Relaxed structures: R-3m KErS2(0001) on Pnma YF3(101)

4 cells of KErS2(0001) on 1 of YF3(101), with [1-100] along [010]; the film is strained by −0.8% and −3.2% in the plane and +1.6% along its normal. The learned potential PET-MAD placed the film on the substrate, for up to three pairs of terminations. DFT then relaxed up to 6 Å on each side of the interface, with the rest of the substrate held and the rest of the film rigid, and the same atoms of each slab alone.

The interface (12 Er, 72 F, 12 K, 24 S and 24 Y atoms), relaxed in r2SCAN+rVV10:
144
Lattice="6.835 0 0 0 7.7075 0 0 0 57.6" pbc="T T F"
F 1.708 5.775 6.552
F 1.711 2.042 7.093
F 3.787 0.319 7.316
F 6.468 0.318 7.315
Y 1.709 4.046 7.89
Y 1.708 7.634 7.986
F 3.89 3.416 8.108
F 6.363 3.417 8.107
Y 5.126 1.412 8.662
F 0.333 5.754 8.67
F 3.086 5.755 8.67
Y 5.126 4.994 9.285
F 0.44 1.247 9.503
F 2.978 1.247 9.504
F 5.129 7.212 9.894
F 1.71 3.67 10.079
F 5.128 2.976 10.449
F 1.708 7.031 10.778
F 3.86 5.313 11.116
F 6.392 5.312 11.117
Y 1.708 1.484 11.377
F 3.862 0.91 11.926
F 6.391 0.91 11.925
Y 1.708 5.082 11.892
F 0.431 3.228 12.291
F 2.986 3.228 12.291
Y 5.126 6.762 12.363
Y 5.126 2.603 12.812
F 0.431 6.507 13.135
F 2.986 6.507 13.135
F 5.126 4.795 13.53
F 1.709 1.163 13.681
F 5.126 0.525 14.14
F 1.709 4.601 14.291
F 3.849 2.889 14.686
F 6.404 2.889 14.686
Y 1.709 6.794 15.01
Y 1.709 2.634 15.459
F 3.849 6.168 15.53
F 6.404 6.168 15.53
F 0.431 0.785 15.878
F 2.986 0.785 15.878
Y 5.126 4.319 15.949
Y 5.126 0.159 16.398
F 0.431 4.064 16.722
F 2.986 4.064 16.722
F 5.126 2.352 17.116
F 1.709 6.427 17.267
F 5.126 5.79 17.727
F 1.709 2.158 17.878
F 3.849 0.446 18.272
F 6.404 0.446 18.272
Y 1.709 4.35 18.596
Y 1.709 0.191 19.045
F 3.849 3.725 19.116
F 6.404 3.725 19.116
Y 5.126 1.875 19.535
F 0.431 6.049 19.464
F 2.986 6.049 19.464
Y 5.126 5.423 19.984
F 0.431 1.62 20.308
F 2.986 1.62 20.308
F 5.126 7.616 20.703
F 1.709 3.984 20.854
F 5.126 3.346 21.313
F 1.709 7.422 21.464
F 3.849 5.71 21.859
F 6.404 5.71 21.859
Y 1.709 1.907 22.182
Y 1.706 5.446 22.617
F 3.848 1.304 22.776
F 6.403 1.3 22.775
F 0.451 3.599 23.067
F 2.964 3.601 23.065
Y 5.121 7.134 23.132
Y 5.125 3.051 23.61
F 0.429 6.868 23.894
F 2.967 6.877 23.88
F 5.126 5.187 24.202
F 1.704 1.484 24.504
F 5.128 0.651 25.047
F 1.699 4.967 25.065
F 3.865 3.217 25.465
F 6.389 3.228 25.474
Y 1.699 7.182 25.697
Y 1.705 3.034 26.183
F 3.65 6.361 26.405
F 6.586 6.34 26.475
F 0.463 1.039 26.877
F 2.936 1.043 26.879
Y 5.144 4.397 27.149
Y 5.119 0.283 27.267
F 0.43 3.985 27.701
F 3.009 3.997 27.662
F 5.089 2.335 27.863
F 5.015 6.165 28.435
K 1.96 1.991 29.434
K 1.954 5.672 29.402
S 3.174 7.679 31.211
S 6.544 1.87 31.259
S 3.171 3.824 31.312
S 6.566 5.725 31.296
Er 4.32 1.884 32.763
Er 0.867 3.809 32.794
Er 4.329 5.746 32.762
Er 0.869 7.659 32.763
S 2.045 1.87 34.266
S 5.447 3.809 34.281
S 2.05 5.745 34.267
S 5.453 7.669 34.274
K 6.617 1.882 36.449
K 3.199 3.809 36.449
K 6.617 5.736 36.449
K 3.199 7.663 36.449
S 4.329 1.883 38.636
S 0.912 3.81 38.636
S 4.329 5.737 38.636
S 0.912 7.664 38.636
Er 2.061 1.883 40.139
Er 5.479 3.81 40.139
Er 2.061 5.736 40.139
Er 5.479 7.663 40.139
S 6.626 1.883 41.642
S 3.208 3.81 41.642
S 6.626 5.736 41.642
S 3.208 7.663 41.642
K 4.338 1.882 43.828
K 0.921 3.809 43.828
K 4.338 5.736 43.828
K 0.921 7.663 43.828
S 2.06 1.883 45.982
S 5.504 3.81 45.978
S 2.06 5.737 45.982
S 5.504 7.664 45.978
Er 6.625 1.879 47.536
Er 3.241 3.807 47.504
Er 6.625 5.732 47.536
Er 3.241 7.661 47.504
S 4.382 1.883 49.039
S 4.382 5.737 49.039
S 0.959 3.809 49.063
S 0.959 7.663 49.063
K 2.142 1.88 50.943
K 2.142 5.734 50.943

The strained slab of R-3m KErS2(0001) alone (12 Er, 12 K and 24 S atoms), relaxed in r2SCAN+rVV10:
48
Lattice="6.835 0 0 0 7.7075 0 0 0 35.84" pbc="T T F"
K 1.92 1.848 7.191
K 1.92 5.701 7.192
S 3.104 3.775 9.04
S 3.104 7.628 9.04
S 6.51 1.848 9.053
S 6.51 5.702 9.053
Er 4.273 1.848 10.535
Er 4.273 5.701 10.535
Er 0.813 3.775 10.561
Er 0.813 7.628 10.561
S 1.997 1.848 12.045
S 1.997 5.702 12.045
S 5.391 3.775 12.051
S 5.391 7.629 12.051
K 6.563 1.848 14.232
K 3.146 3.775 14.232
K 6.563 5.702 14.232
K 3.146 7.629 14.232
S 4.276 1.849 16.419
S 0.858 3.775 16.419
S 4.276 5.702 16.419
S 0.858 7.629 16.419
Er 2.007 1.848 17.922
Er 5.425 3.775 17.922
Er 2.007 5.702 17.922
Er 5.425 7.629 17.922
S 6.572 1.848 19.425
S 3.155 3.775 19.425
S 6.572 5.702 19.425
S 3.155 7.629 19.425
K 4.285 1.848 21.611
K 0.867 3.775 21.611
K 4.285 5.702 21.611
K 0.867 7.629 21.611
S 2.007 1.849 23.765
S 5.45 3.775 23.761
S 2.007 5.702 23.765
S 5.45 7.629 23.761
Er 6.572 1.844 25.319
Er 3.188 3.772 25.288
Er 6.572 5.698 25.319
Er 3.188 7.626 25.288
S 4.329 1.848 26.822
S 0.905 3.774 26.846
S 4.329 5.702 26.822
S 0.905 7.628 26.846
K 2.088 1.846 28.727
K 2.088 5.699 28.727
